Relaxed structures from a DFT study of the hcp Ru(10-10) / 15.6 O atoms per nm² / hcp Ru(10-10) junction

They can include metastable forms and reference structures, such as a clean host or a free molecule. Learned potentials proposed many of the starting structures, and made any amorphous part.

The stack (O9Ru100), relaxed in r2SCAN under constraints:
109
Lattice="6.8862 0 0 3.1517 8.369 0 0 0 37" pbc="T T F"
Ru 5.824 0.837 6.5
Ru 3.7 2.511 6.5
Ru 1.576 4.185 6.5
Ru 6.338 5.858 6.5
Ru 4.214 7.532 6.5
Ru 3.443 0 7.281
Ru 1.319 1.674 7.281
Ru 6.081 3.348 7.281
Ru 3.957 5.021 7.281
Ru 8.719 6.695 7.281
Ru 0 0 8.842
Ru 4.762 1.674 8.842
Ru 2.638 3.348 8.842
Ru 7.4 5.021 8.842
Ru 5.276 6.695 8.842
Ru 2.381 0.837 9.623
Ru 7.143 2.511 9.623
Ru 5.019 4.185 9.623
Ru 2.895 5.858 9.623
Ru 7.657 7.532 9.623
Ru 5.825 0.837 11.175
Ru 3.701 2.511 11.177
Ru 1.577 4.185 11.174
Ru 6.339 5.859 11.174
Ru 4.217 7.531 11.176
Ru 3.444 0 11.97
Ru 1.321 1.675 11.969
Ru 6.083 3.349 11.966
Ru 3.958 5.021 11.968
Ru 8.722 6.697 11.967
Ru 7.405 5.026 13.549
Ru 0.003 0.001 13.556
Ru 4.766 1.675 13.556
Ru 2.643 3.352 13.555
Ru 5.278 6.701 13.554
Ru 2.388 0.845 14.318
Ru 7.155 2.519 14.311
Ru 5.022 4.192 14.312
Ru 2.902 5.868 14.319
Ru 7.663 7.539 14.318
Ru 5.808 0.816 15.809
Ru 3.688 2.483 15.807
Ru 8.434 4.17 15.807
Ru 6.322 5.821 15.807
Ru 4.197 7.507 15.801
Ru 6.071 3.327 16.641
Ru 1.3 1.684 16.684
Ru 3.951 4.991 16.692
Ru 8.703 6.699 16.692
Ru 6.596 8.334 16.698
O 6.351 1.545 17.638
O 4.262 3.18 17.639
O 2.066 4.847 17.644
O 4.741 8.207 17.622
O 6.857 6.465 17.65
O 4.51 5.663 18.546
O 3.964 0.655 18.55
O 1.835 2.378 18.552
O 9.248 7.376 18.557
Ru 5.811 0.862 19.5
Ru 3.703 2.48 19.492
Ru 8.433 4.179 19.493
Ru 6.318 5.825 19.5
Ru 4.223 7.516 19.485
Ru 1.292 1.679 20.376
Ru 6.083 3.351 20.372
Ru 3.958 4.999 20.379
Ru 8.7 6.676 20.369
Ru 6.582 8.341 20.383
Ru 7.41 5.033 21.837
Ru 0.011 0.011 21.855
Ru 4.766 1.684 21.868
Ru 2.651 3.357 21.87
Ru 5.275 6.712 21.874
Ru 2.384 0.843 22.622
Ru 7.137 2.521 22.628
Ru 5.032 4.186 22.63
Ru 2.895 5.862 22.621
Ru 7.658 7.534 22.621
Ru 5.824 0.839 24.209
Ru 3.699 2.514 24.206
Ru 1.577 4.19 24.212
Ru 6.342 5.862 24.217
Ru 4.215 7.535 24.199
Ru 3.441 0.004 25.003
Ru 1.316 1.677 24.999
Ru 6.08 3.351 25.006
Ru 3.959 5.022 24.998
Ru 8.722 6.696 25.004
Ru 6.885 0.001 26.554
Ru 4.761 1.675 26.554
Ru 2.637 3.349 26.554
Ru 7.399 5.023 26.554
Ru 5.275 6.697 26.554
Ru 2.38 0.838 27.335
Ru 7.142 2.512 27.335
Ru 5.018 4.186 27.335
Ru 2.894 5.86 27.335
Ru 7.656 7.534 27.335
Ru 5.823 0.838 28.896
Ru 3.699 2.512 28.896
Ru 8.461 4.186 28.896
Ru 6.337 5.86 28.896
Ru 4.212 7.534 28.896
Ru 3.442 0.001 29.677
Ru 1.318 1.675 29.677
Ru 6.08 3.349 29.677
Ru 3.956 5.023 29.677
Ru 8.718 6.697 29.677

The stack (O9Ru100), relaxed in r2SCAN under constraints:
109
Lattice="6.8862 0 0 3.1517 8.369 0 0 0 37" pbc="T T F"
Ru 5.824 0.837 6.5
Ru 3.7 2.511 6.5
Ru 1.576 4.185 6.5
Ru 6.338 5.858 6.5
Ru 4.214 7.532 6.5
Ru 3.443 0 7.281
Ru 1.319 1.674 7.281
Ru 6.081 3.348 7.281
Ru 3.957 5.021 7.281
Ru 8.719 6.695 7.281
Ru 0 0 8.842
Ru 4.762 1.674 8.842
Ru 2.638 3.348 8.842
Ru 7.4 5.021 8.842
Ru 5.276 6.695 8.842
Ru 2.381 0.837 9.623
Ru 7.143 2.511 9.623
Ru 5.019 4.185 9.623
Ru 2.895 5.858 9.623
Ru 7.657 7.532 9.623
Ru 5.825 0.836 11.178
Ru 3.701 2.508 11.174
Ru 8.458 4.186 11.173
Ru 6.334 5.86 11.179
Ru 4.213 7.53 11.171
Ru 1.318 1.673 11.968
Ru 6.079 3.346 11.978
Ru 3.952 5.02 11.961
Ru 8.716 6.691 11.965
Ru 6.595 8.367 11.971
Ru 5.261 6.695 13.548
Ru 4.758 1.67 13.555
Ru 2.635 3.347 13.557
Ru 7.398 5.019 13.557
Ru 3.156 8.36 13.55
Ru 2.376 0.829 14.31
Ru 7.13 2.501 14.323
Ru 5.018 4.169 14.304
Ru 2.883 5.849 14.341
Ru 7.643 7.524 14.308
Ru 5.849 0.833 15.802
Ru 3.711 2.541 15.795
Ru 1.593 4.205 15.809
Ru 6.335 5.883 15.799
Ru 4.21 7.53 15.806
Ru 3.438 0.032 16.686
Ru 1.33 1.65 16.678
Ru 6.071 3.365 16.693
Ru 3.975 5.056 16.678
Ru 8.746 6.702 16.685
O 5.307 0.134 17.626
O 3.178 1.857 17.628
O 7.932 3.505 17.621
O 5.784 5.218 17.632
O 0.79 0.967 18.54
O 3.436 4.417 18.528
O 8.227 6.034 18.534
O 6.031 7.701 18.539
O 5.552 2.674 18.556
Ru 5.842 0.828 19.494
Ru 3.697 2.547 19.48
Ru 1.591 4.182 19.486
Ru 6.342 5.89 19.486
Ru 4.222 7.554 19.537
Ru 3.454 0.029 20.371
Ru 1.334 1.697 20.369
Ru 6.097 3.374 20.377
Ru 3.972 5.061 20.371
Ru 8.746 6.712 20.371
Ru 4.754 1.667 21.86
Ru 2.631 3.342 21.86
Ru 7.391 5.013 21.859
Ru 5.271 6.689 21.866
Ru 10.024 8.362 21.867
Ru 2.376 0.837 22.622
Ru 7.139 2.511 22.622
Ru 5.016 4.18 22.623
Ru 2.888 5.855 22.628
Ru 7.65 7.53 22.622
Ru 5.82 0.838 24.208
Ru 3.698 2.513 24.207
Ru 8.458 4.184 24.21
Ru 6.336 5.86 24.209
Ru 4.21 7.532 24.212
Ru 3.441 0.001 25
Ru 1.317 1.675 25.003
Ru 6.077 3.35 25.001
Ru 3.954 5.023 25.004
Ru 8.717 6.697 25.003
Ru 6.885 0.002 26.554
Ru 4.761 1.675 26.554
Ru 2.637 3.349 26.554
Ru 7.399 5.023 26.554
Ru 5.274 6.697 26.554
Ru 2.38 0.838 27.335
Ru 7.142 2.512 27.335
Ru 5.018 4.186 27.335
Ru 2.893 5.86 27.335
Ru 7.655 7.534 27.335
Ru 5.823 0.838 28.896
Ru 3.699 2.512 28.896
Ru 8.461 4.186 28.896
Ru 6.337 5.86 28.896
Ru 4.212 7.534 28.896
Ru 3.442 0.002 29.677
Ru 1.318 1.675 29.677
Ru 6.08 3.349 29.677
Ru 3.955 5.023 29.677
Ru 8.718 6.697 29.677

The stack (O9Ru100), relaxed in r2SCAN under constraints:
109
Lattice="6.8862 0 0 3.1517 8.369 0 0 0 37" pbc="T T F"
Ru 5.824 0.837 6.5
Ru 3.7 2.511 6.5
Ru 1.576 4.185 6.5
Ru 6.338 5.858 6.5
Ru 4.214 7.532 6.5
Ru 3.443 0 7.281
Ru 1.319 1.674 7.281
Ru 6.081 3.348 7.281
Ru 3.957 5.021 7.281
Ru 8.719 6.695 7.281
Ru 0 0 8.842
Ru 4.762 1.674 8.842
Ru 2.638 3.348 8.842
Ru 7.4 5.021 8.842
Ru 5.276 6.695 8.842
Ru 2.381 0.837 9.623
Ru 7.143 2.511 9.623
Ru 5.019 4.185 9.623
Ru 2.895 5.858 9.623
Ru 7.657 7.532 9.623
Ru 5.824 0.838 11.171
Ru 3.699 2.51 11.174
Ru 8.458 4.187 11.18
Ru 6.336 5.857 11.171
Ru 4.218 7.53 11.181
Ru 3.443 0 11.972
Ru 1.318 1.674 11.969
Ru 6.075 3.349 11.963
Ru 3.957 5.014 11.965
Ru 8.718 6.695 11.963
Ru 6.876 0 13.547
Ru 7.399 5.016 13.535
Ru 5.268 6.684 13.544
Ru 4.763 1.674 13.56
Ru 2.641 3.347 13.561
Ru 2.371 0.831 14.312
Ru 7.144 2.5 14.305
Ru 2.872 5.855 14.293
Ru 7.654 7.513 14.293
Ru 5.034 4.187 14.371
Ru 5.837 0.861 15.807
Ru 3.719 2.527 15.808
Ru 8.455 4.214 15.797
Ru 4.217 7.548 15.78
Ru 6.321 5.887 15.888
Ru 6.614 8.357 16.605
Ru 1.33 1.701 16.701
Ru 6.107 3.335 16.679
Ru 3.928 5.028 16.66
Ru 8.768 6.719 16.693
O 3.179 1.803 17.64
O 7.924 3.545 17.637
O 3.686 6.862 17.629
O 5.287 0.156 17.651
O 6.099 6.73 17.697
O 3.53 4.363 18.52
O 0.856 0.967 18.554
O 5.59 2.727 18.556
O 8.256 5.974 18.607
Ru 5.884 0.874 19.495
Ru 3.715 2.517 19.512
Ru 1.691 4.161 19.51
Ru 6.4 6.023 19.496
Ru 4.238 7.535 19.535
Ru 3.501 0.055 20.413
Ru 1.396 1.676 20.385
Ru 6.157 3.424 20.377
Ru 4.06 5.056 20.36
Ru 8.771 6.733 20.397
Ru 0.041 0.01 21.886
Ru 4.831 1.703 21.877
Ru 2.687 3.359 21.867
Ru 7.458 5.026 21.892
Ru 5.329 6.713 21.856
Ru 2.452 0.857 22.649
Ru 7.202 2.531 22.635
Ru 5.082 4.206 22.633
Ru 2.952 5.875 22.635
Ru 7.699 7.56 22.646
Ru 5.888 0.861 24.22
Ru 3.765 2.536 24.228
Ru 1.641 4.204 24.221
Ru 6.396 5.881 24.225
Ru 4.272 7.551 24.225
Ru 3.504 0.022 25.022
Ru 1.383 1.696 25.015
Ru 6.147 3.371 25.018
Ru 4.017 5.045 25.018
Ru 8.78 6.718 25.011
Ru 0.063 0.024 26.568
Ru 4.825 1.697 26.568
Ru 2.701 3.371 26.568
Ru 7.463 5.045 26.568
Ru 5.339 6.719 26.568
Ru 2.444 0.86 27.349
Ru 7.206 2.534 27.349
Ru 5.082 4.208 27.349
Ru 2.958 5.882 27.349
Ru 7.72 7.556 27.349
Ru 5.887 0.86 28.911
Ru 3.763 2.534 28.911
Ru 1.639 4.208 28.911
Ru 6.401 5.882 28.911
Ru 4.277 7.556 28.911
Ru 3.506 0.024 29.691
Ru 1.382 1.697 29.691
Ru 6.144 3.371 29.691
Ru 4.02 5.045 29.691
Ru 8.782 6.719 29.691

The stack (O9Ru100), relaxed in r2SCAN under constraints:
109
Lattice="6.8862 0 0 3.1517 8.369 0 0 0 37" pbc="T T F"
Ru 5.824 0.837 6.5
Ru 3.7 2.511 6.5
Ru 1.576 4.185 6.5
Ru 6.338 5.858 6.5
Ru 4.214 7.532 6.5
Ru 3.443 0 7.281
Ru 1.319 1.674 7.281
Ru 6.081 3.348 7.281
Ru 3.957 5.021 7.281
Ru 8.719 6.695 7.281
Ru 0 0 8.842
Ru 4.762 1.674 8.842
Ru 2.638 3.348 8.842
Ru 7.4 5.021 8.842
Ru 5.276 6.695 8.842
Ru 2.381 0.837 9.623
Ru 7.143 2.511 9.623
Ru 5.019 4.185 9.623
Ru 2.895 5.858 9.623
Ru 7.657 7.532 9.623
Ru 5.827 0.838 11.18
Ru 3.698 2.512 11.174
Ru 8.456 4.185 11.179
Ru 6.329 5.856 11.18
Ru 4.216 7.537 11.172
Ru 1.308 1.676 11.968
Ru 6.083 3.338 11.964
Ru 3.944 5.027 11.99
Ru 8.716 6.699 11.96
Ru 6.6 8.367 11.987
Ru 7.412 5.033 13.545
Ru 5.273 6.703 13.541
Ru 4.764 1.678 13.559
Ru 2.631 3.331 13.553
Ru 10.032 8.363 13.574
Ru 2.373 0.83 14.32
Ru 7.135 2.502 14.341
Ru 5.034 4.185 14.307
Ru 2.902 5.836 14.27
Ru 7.633 7.545 14.261
Ru 5.84 0.826 15.8
Ru 3.694 2.534 15.817
Ru 1.602 4.167 15.821
Ru 6.328 5.928 15.815
Ru 4.196 7.533 15.843
Ru 4.027 5.016 16.589
O 8.116 5.918 16.606
Ru 3.384 0.063 16.69
Ru 1.345 1.608 16.7
Ru 6.034 3.382 16.721
O 5.307 0.072 17.591
O 3.183 1.896 17.688
O 7.915 3.475 17.662
O 5.781 5.206 17.676
Ru 2.578 6.729 17.795
O 3.185 4.928 18.425
O 0.79 0.977 18.586
O 5.499 2.697 18.583
O 6.062 7.658 18.56
Ru 5.816 0.834 19.504
Ru 1.59 4.161 19.514
Ru 6.3 5.87 19.535
Ru 3.698 2.432 19.568
Ru 4.235 7.568 19.594
Ru 1.321 1.692 20.416
Ru 6.077 3.357 20.401
Ru 3.921 5.013 20.366
Ru 8.734 6.676 20.377
Ru 6.629 8.347 20.411
Ru 7.392 5.009 21.846
Ru 4.763 1.641 21.899
Ru 2.637 3.32 21.885
Ru 5.256 6.663 21.906
Ru 3.146 8.351 21.904
Ru 2.38 0.82 22.65
Ru 7.146 2.502 22.652
Ru 5.021 4.164 22.653
Ru 2.885 5.842 22.664
Ru 7.65 7.511 22.669
Ru 5.825 0.822 24.243
Ru 3.697 2.494 24.236
Ru 1.572 4.169 24.245
Ru 6.339 5.835 24.242
Ru 4.213 7.516 24.237
Ru 1.32 1.657 25.033
Ru 6.077 3.334 25.031
Ru 3.953 5.006 25.027
Ru 8.722 6.675 25.033
Ru 6.597 8.348 25.029
Ru 4.761 1.658 26.585
Ru 2.637 3.332 26.585
Ru 7.399 5.006 26.585
Ru 5.275 6.68 26.585
Ru 3.151 8.353 26.585
Ru 2.38 0.821 27.365
Ru 7.142 2.495 27.365
Ru 5.018 4.169 27.365
Ru 2.894 5.843 27.365
Ru 7.656 7.517 27.365
Ru 5.824 0.821 28.927
Ru 3.699 2.495 28.927
Ru 1.575 4.169 28.927
Ru 6.337 5.843 28.927
Ru 4.213 7.516 28.927
Ru 1.318 1.658 29.707
Ru 6.08 3.332 29.707
Ru 3.956 5.006 29.707
Ru 8.718 6.68 29.707
Ru 6.594 8.353 29.707

The stack (O9Ru99), relaxed in r2SCAN under constraints:
108
Lattice="6.8862 0 0 3.1517 8.369 0 0 0 37" pbc="T T F"
Ru 5.824 0.837 6.5
Ru 3.7 2.511 6.5
Ru 1.576 4.185 6.5
Ru 6.338 5.858 6.5
Ru 4.214 7.532 6.5
Ru 3.443 0 7.281
Ru 1.319 1.674 7.281
Ru 6.081 3.348 7.281
Ru 3.957 5.021 7.281
Ru 8.719 6.695 7.281
Ru 0 0 8.842
Ru 4.762 1.674 8.842
Ru 2.638 3.348 8.842
Ru 7.4 5.021 8.842
Ru 5.276 6.695 8.842
Ru 2.381 0.837 9.623
Ru 7.143 2.511 9.623
Ru 5.019 4.185 9.623
Ru 2.895 5.858 9.623
Ru 7.657 7.532 9.623
Ru 5.826 0.837 11.174
Ru 3.701 2.511 11.176
Ru 1.576 4.186 11.173
Ru 6.339 5.86 11.175
Ru 4.217 7.531 11.177
Ru 3.446 0 11.971
Ru 1.323 1.677 11.967
Ru 6.083 3.35 11.962
Ru 3.958 5.023 11.969
Ru 8.724 6.697 11.964
Ru 7.407 5.025 13.547
Ru 0.003 0.003 13.553
Ru 4.767 1.678 13.554
Ru 2.647 3.356 13.555
Ru 5.278 6.7 13.552
Ru 2.39 0.85 14.308
Ru 7.16 2.523 14.31
Ru 5.024 4.19 14.315
Ru 2.905 5.873 14.326
Ru 7.663 7.536 14.317
Ru 5.803 0.819 15.808
Ru 3.689 2.486 15.802
Ru 8.444 4.187 15.812
Ru 6.323 5.811 15.802
Ru 4.193 7.505 15.801
Ru 6.097 3.304 16.648
Ru 1.261 1.698 16.667
Ru 3.962 4.992 16.725
Ru 8.691 6.733 16.723
Ru 6.604 8.294 16.682
O 4.772 8.266 17.505
O 6.343 1.517 17.643
O 4.272 3.156 17.628
O 2.058 4.857 17.641
O 6.826 6.46 17.645
O 3.916 0.619 18.534
O 1.827 2.367 18.548
O 4.525 5.631 18.566
O 9.233 7.386 18.581
Ru 8.345 4.182 19.449
Ru 5.767 0.823 19.491
Ru 3.716 2.42 19.463
Ru 6.248 5.821 19.473
Ru 6.045 3.322 20.344
Ru 3.885 5.002 20.332
Ru 8.723 6.651 20.308
Ru 1.291 1.634 20.355
Ru 6.497 8.325 20.365
Ru 4.713 1.646 21.827
Ru 2.604 3.338 21.821
Ru 7.384 5.018 21.795
Ru 5.231 6.689 21.842
Ru 10.015 8.353 21.832
Ru 2.332 0.815 22.595
Ru 7.097 2.503 22.584
Ru 4.975 4.146 22.579
Ru 2.862 5.843 22.577
Ru 7.623 7.503 22.574
Ru 5.79 0.807 24.151
Ru 3.652 2.491 24.171
Ru 8.423 4.166 24.167
Ru 6.29 5.843 24.154
Ru 4.171 7.508 24.172
Ru 1.274 1.653 24.964
Ru 6.038 3.327 24.962
Ru 3.916 4.996 24.959
Ru 8.672 6.671 24.963
Ru 6.556 8.35 24.967
Ru 4.718 1.651 26.513
Ru 2.594 3.325 26.513
Ru 7.356 4.998 26.513
Ru 5.232 6.672 26.513
Ru 9.994 8.346 26.513
Ru 2.337 0.814 27.294
Ru 7.1 2.488 27.294
Ru 4.975 4.162 27.294
Ru 2.851 5.835 27.294
Ru 7.613 7.509 27.294
Ru 5.781 0.814 28.855
Ru 3.656 2.488 28.855
Ru 8.418 4.162 28.855
Ru 6.294 5.835 28.855
Ru 4.17 7.509 28.855
Ru 1.275 1.651 29.636
Ru 6.037 3.325 29.636
Ru 3.913 4.998 29.636
Ru 8.675 6.672 29.636
Ru 6.551 8.346 29.636

The stack (O9Ru100), relaxed in r2SCAN under constraints:
109
Lattice="6.8862 0 0 3.1517 8.369 0 0 0 37" pbc="T T F"
Ru 5.824 0.837 6.5
Ru 3.7 2.511 6.5
Ru 1.576 4.185 6.5
Ru 6.338 5.858 6.5
Ru 4.214 7.532 6.5
Ru 3.443 0 7.281
Ru 1.319 1.674 7.281
Ru 6.081 3.348 7.281
Ru 3.957 5.021 7.281
Ru 8.719 6.695 7.281
Ru 0 0 8.842
Ru 4.762 1.674 8.842
Ru 2.638 3.348 8.842
Ru 7.4 5.021 8.842
Ru 5.276 6.695 8.842
Ru 2.381 0.837 9.623
Ru 7.143 2.511 9.623
Ru 5.019 4.185 9.623
Ru 2.895 5.858 9.623
Ru 7.657 7.532 9.623
Ru 5.824 0.837 11.175
Ru 3.699 2.509 11.173
Ru 8.46 4.186 11.181
Ru 6.342 5.859 11.172
Ru 4.215 7.533 11.18
Ru 1.318 1.675 11.966
Ru 6.079 3.347 11.965
Ru 3.959 5.022 11.965
Ru 8.72 6.701 11.967
Ru 6.599 8.366 11.969
Ru 2.648 3.349 13.549
Ru 7.406 5.028 13.542
Ru 5.284 6.7 13.546
Ru 6.885 0.003 13.561
Ru 4.759 1.673 13.56
Ru 2.382 0.85 14.3
Ru 7.156 2.522 14.308
Ru 5.016 4.189 14.303
Ru 2.923 5.869 14.294
Ru 7.644 7.523 14.368
Ru 5.781 0.822 15.826
Ru 3.685 2.458 15.822
Ru 1.586 4.186 15.782
Ru 4.221 7.523 15.796
Ru 6.355 5.798 15.867
Ru 6.103 3.343 16.598
Ru 1.253 1.728 16.68
Ru 3.926 5.023 16.694
Ru 8.79 6.712 16.652
Ru 6.594 8.25 16.717
O 4.259 3.185 17.645
O 2.132 4.893 17.634
O 4.712 8.302 17.586
O 6.312 1.56 17.675
O 6.6 4.942 17.699
O 1.86 2.4 18.547
O 9.242 7.412 18.543
O 6.829 7.559 18.518
O 4.463 5.806 18.584
Ru 5.893 0.891 19.542
Ru 3.697 2.568 19.51
Ru 1.622 4.223 19.52
Ru 6.363 5.807 19.498
Ru 4.141 7.617 19.513
Ru 6.615 8.354 20.312
Ru 1.333 1.72 20.385
Ru 6.091 3.354 20.399
Ru 3.985 5.039 20.383
Ru 8.716 6.721 20.389
Ru 4.743 1.695 21.821
Ru 7.416 5.065 21.841
Ru 0.036 0.043 21.885
Ru 2.66 3.396 21.883
Ru 5.285 6.76 21.893
Ru 7.141 2.555 22.633
Ru 5.043 4.222 22.634
Ru 2.915 5.897 22.632
Ru 7.671 7.578 22.635
Ru 2.393 0.882 22.651
Ru 5.832 0.881 24.223
Ru 3.715 2.548 24.221
Ru 8.475 4.228 24.216
Ru 6.352 5.896 24.215
Ru 4.225 7.574 24.218
Ru 3.452 0.04 25.015
Ru 1.33 1.714 25.006
Ru 6.094 3.387 25.016
Ru 3.971 5.059 25.009
Ru 8.728 6.735 25.004
Ru 6.897 0.039 26.563
Ru 4.773 1.713 26.563
Ru 2.649 3.387 26.563
Ru 7.411 5.061 26.563
Ru 5.287 6.735 26.563
Ru 2.392 0.876 27.344
Ru 7.154 2.55 27.344
Ru 5.03 4.224 27.344
Ru 2.906 5.898 27.344
Ru 7.668 7.571 27.344
Ru 5.835 0.876 28.905
Ru 3.711 2.55 28.905
Ru 8.473 4.224 28.905
Ru 6.349 5.898 28.905
Ru 4.225 7.571 28.905
Ru 3.454 0.039 29.686
Ru 1.33 1.713 29.686
Ru 6.092 3.387 29.686
Ru 3.968 5.061 29.686
Ru 8.73 6.735 29.686

The stack (O9Ru99), relaxed in r2SCAN under constraints:
108
Lattice="6.8862 0 0 3.1517 8.369 0 0 0 37" pbc="T T F"
Ru 5.824 0.837 6.5
Ru 3.7 2.511 6.5
Ru 1.576 4.185 6.5
Ru 6.338 5.858 6.5
Ru 4.214 7.532 6.5
Ru 3.443 0 7.281
Ru 1.319 1.674 7.281
Ru 6.081 3.348 7.281
Ru 3.957 5.021 7.281
Ru 8.719 6.695 7.281
Ru 0 0 8.842
Ru 4.762 1.674 8.842
Ru 2.638 3.348 8.842
Ru 7.4 5.021 8.842
Ru 5.276 6.695 8.842
Ru 2.381 0.837 9.623
Ru 7.143 2.511 9.623
Ru 5.019 4.185 9.623
Ru 2.895 5.858 9.623
Ru 7.657 7.532 9.623
Ru 5.825 0.835 11.169
Ru 3.697 2.511 11.174
Ru 8.442 4.196 11.193
Ru 6.335 5.856 11.169
Ru 4.229 7.52 11.192
Ru 3.45 0.002 11.96
Ru 1.314 1.672 11.963
Ru 6.072 3.347 11.962
Ru 3.955 5.014 11.954
Ru 8.718 6.699 11.966
Ru 7.402 5.025 13.531
Ru 5.272 6.686 13.522
Ru 4.757 1.68 13.566
Ru 2.646 3.344 13.551
Ru 10.019 8.368 13.554
Ru 2.371 0.792 14.293
Ru 7.136 2.526 14.312
Ru 5.037 4.201 14.338
Ru 2.883 5.847 14.311
Ru 7.641 7.514 14.336
Ru 5.86 0.846 15.796
Ru 3.709 2.567 15.779
Ru 8.444 4.209 15.778
Ru 4.26 7.537 15.762
Ru 1.374 1.651 16.619
Ru 6.052 3.414 16.648
Ru 3.451 0.089 16.669
Ru 4.011 5.048 16.669
Ru 8.769 6.694 16.655
O 5.305 0.134 17.609
O 3.131 1.837 17.632
O 7.886 3.445 17.57
O 5.778 5.147 17.59
O 3.675 6.873 17.591
O 5.546 2.63 18.52
O 3.419 4.338 18.522
O 8.167 5.987 18.484
O 6.014 7.698 18.482
Ru 8.446 4.15 19.446
Ru 6.295 5.817 19.41
Ru 4.212 7.548 19.447
Ru 5.826 0.822 19.459
Ru 3.684 2.516 19.468
Ru 1.293 1.651 20.322
Ru 6.088 3.319 20.331
Ru 3.942 5.027 20.338
Ru 8.707 6.686 20.31
Ru 6.568 8.358 20.323
Ru 4.722 1.631 21.826
Ru 2.608 3.312 21.823
Ru 7.365 4.987 21.802
Ru 5.25 6.65 21.822
Ru 10 8.332 21.784
Ru 2.341 0.809 22.578
Ru 7.126 2.472 22.58
Ru 4.993 4.154 22.574
Ru 2.866 5.833 22.573
Ru 7.63 7.501 22.571
Ru 5.797 0.804 24.164
Ru 3.675 2.48 24.156
Ru 8.436 4.157 24.161
Ru 6.311 5.829 24.15
Ru 4.185 7.503 24.165
Ru 6.567 8.342 24.948
Ru 1.294 1.644 24.957
Ru 6.057 3.319 24.95
Ru 3.933 4.991 24.953
Ru 8.69 6.669 24.956
Ru 4.737 1.645 26.505
Ru 2.613 3.319 26.505
Ru 7.375 4.993 26.505
Ru 5.251 6.667 26.505
Ru 10.013 8.341 26.505
Ru 2.356 0.808 27.285
Ru 7.118 2.482 27.285
Ru 4.994 4.156 27.285
Ru 2.87 5.83 27.285
Ru 7.632 7.504 27.285
Ru 5.799 0.808 28.847
Ru 3.675 2.482 28.847
Ru 8.437 4.156 28.847
Ru 6.313 5.83 28.847
Ru 4.189 7.504 28.847
Ru 1.294 1.645 29.627
Ru 6.056 3.319 29.627
Ru 3.932 4.993 29.627
Ru 8.694 6.667 29.627
Ru 6.57 8.341 29.627

The stack (O9Ru99), relaxed in r2SCAN under constraints:
108
Lattice="6.8862 0 0 3.1517 8.369 0 0 0 37" pbc="T T F"
Ru 5.824 0.837 6.5
Ru 3.7 2.511 6.5
Ru 1.576 4.185 6.5
Ru 6.338 5.858 6.5
Ru 4.214 7.532 6.5
Ru 3.443 0 7.281
Ru 1.319 1.674 7.281
Ru 6.081 3.348 7.281
Ru 3.957 5.021 7.281
Ru 8.719 6.695 7.281
Ru 0 0 8.842
Ru 4.762 1.674 8.842
Ru 2.638 3.348 8.842
Ru 7.4 5.021 8.842
Ru 5.276 6.695 8.842
Ru 2.381 0.837 9.623
Ru 7.143 2.511 9.623
Ru 5.019 4.185 9.623
Ru 2.895 5.858 9.623
Ru 7.657 7.532 9.623
Ru 5.825 0.839 11.171
Ru 3.699 2.51 11.173
Ru 8.457 4.183 11.175
Ru 6.33 5.857 11.172
Ru 4.223 7.532 11.18
Ru 1.316 1.673 11.969
Ru 6.075 3.346 11.959
Ru 3.951 5.021 11.985
Ru 8.72 6.696 11.953
Ru 6.602 8.363 11.989
Ru 7.408 5.021 13.523
Ru 10.024 8.363 13.544
Ru 4.77 1.683 13.569
Ru 2.641 3.339 13.562
Ru 5.267 6.69 13.556
Ru 2.351 0.822 14.331
Ru 7.144 2.502 14.323
Ru 2.872 5.851 14.282
Ru 7.663 7.512 14.283
Ru 5.037 4.197 14.374
Ru 5.858 0.823 15.801
Ru 3.716 2.523 15.8
Ru 8.44 4.224 15.777
Ru 6.374 5.869 15.841
Ru 4.148 7.555 15.804
Ru 6.652 8.334 16.592
Ru 1.339 1.686 16.685
Ru 6.087 3.354 16.668
Ru 3.939 5.07 16.67
O 5.275 0.137 17.566
O 3.181 1.797 17.625
O 7.917 3.548 17.614
O 6.244 6.654 17.617
O 3.724 6.813 17.588
O 0.848 0.929 18.506
O 5.583 2.705 18.523
O 3.527 4.348 18.504
O 8.252 5.883 18.687
Ru 5.852 0.821 19.412
Ru 4.239 7.478 19.447
Ru 3.712 2.476 19.48
Ru 1.704 4.113 19.498
Ru 6.415 5.99 19.456
Ru 1.38 1.613 20.341
Ru 6.153 3.364 20.343
Ru 4.07 5.015 20.328
Ru 3.489 0.011 20.367
Ru 8.784 6.695 20.368
Ru 4.826 1.652 21.836
Ru 2.681 3.307 21.831
Ru 5.328 6.668 21.814
Ru 3.191 8.335 21.844
Ru 7.458 4.978 21.858
Ru 2.451 0.81 22.61
Ru 7.197 2.481 22.596
Ru 5.08 4.154 22.595
Ru 2.951 5.828 22.597
Ru 7.697 7.513 22.607
Ru 5.886 0.812 24.182
Ru 3.763 2.486 24.192
Ru 1.638 4.156 24.184
Ru 6.392 5.834 24.185
Ru 4.27 7.503 24.185
Ru 1.382 1.648 24.978
Ru 6.146 3.323 24.979
Ru 4.014 4.998 24.979
Ru 8.777 6.671 24.972
Ru 6.654 8.342 24.983
Ru 4.823 1.65 26.53
Ru 2.699 3.323 26.53
Ru 7.461 4.997 26.53
Ru 5.337 6.671 26.53
Ru 3.213 8.345 26.53
Ru 2.442 0.813 27.311
Ru 7.204 2.486 27.311
Ru 5.08 4.16 27.311
Ru 2.956 5.834 27.311
Ru 7.718 7.508 27.311
Ru 5.885 0.813 28.872
Ru 3.761 2.486 28.872
Ru 1.637 4.16 28.872
Ru 6.399 5.834 28.872
Ru 4.275 7.508 28.872
Ru 1.38 1.65 29.653
Ru 6.142 3.323 29.653
Ru 4.018 4.997 29.653
Ru 8.78 6.671 29.653
Ru 6.656 8.345 29.653
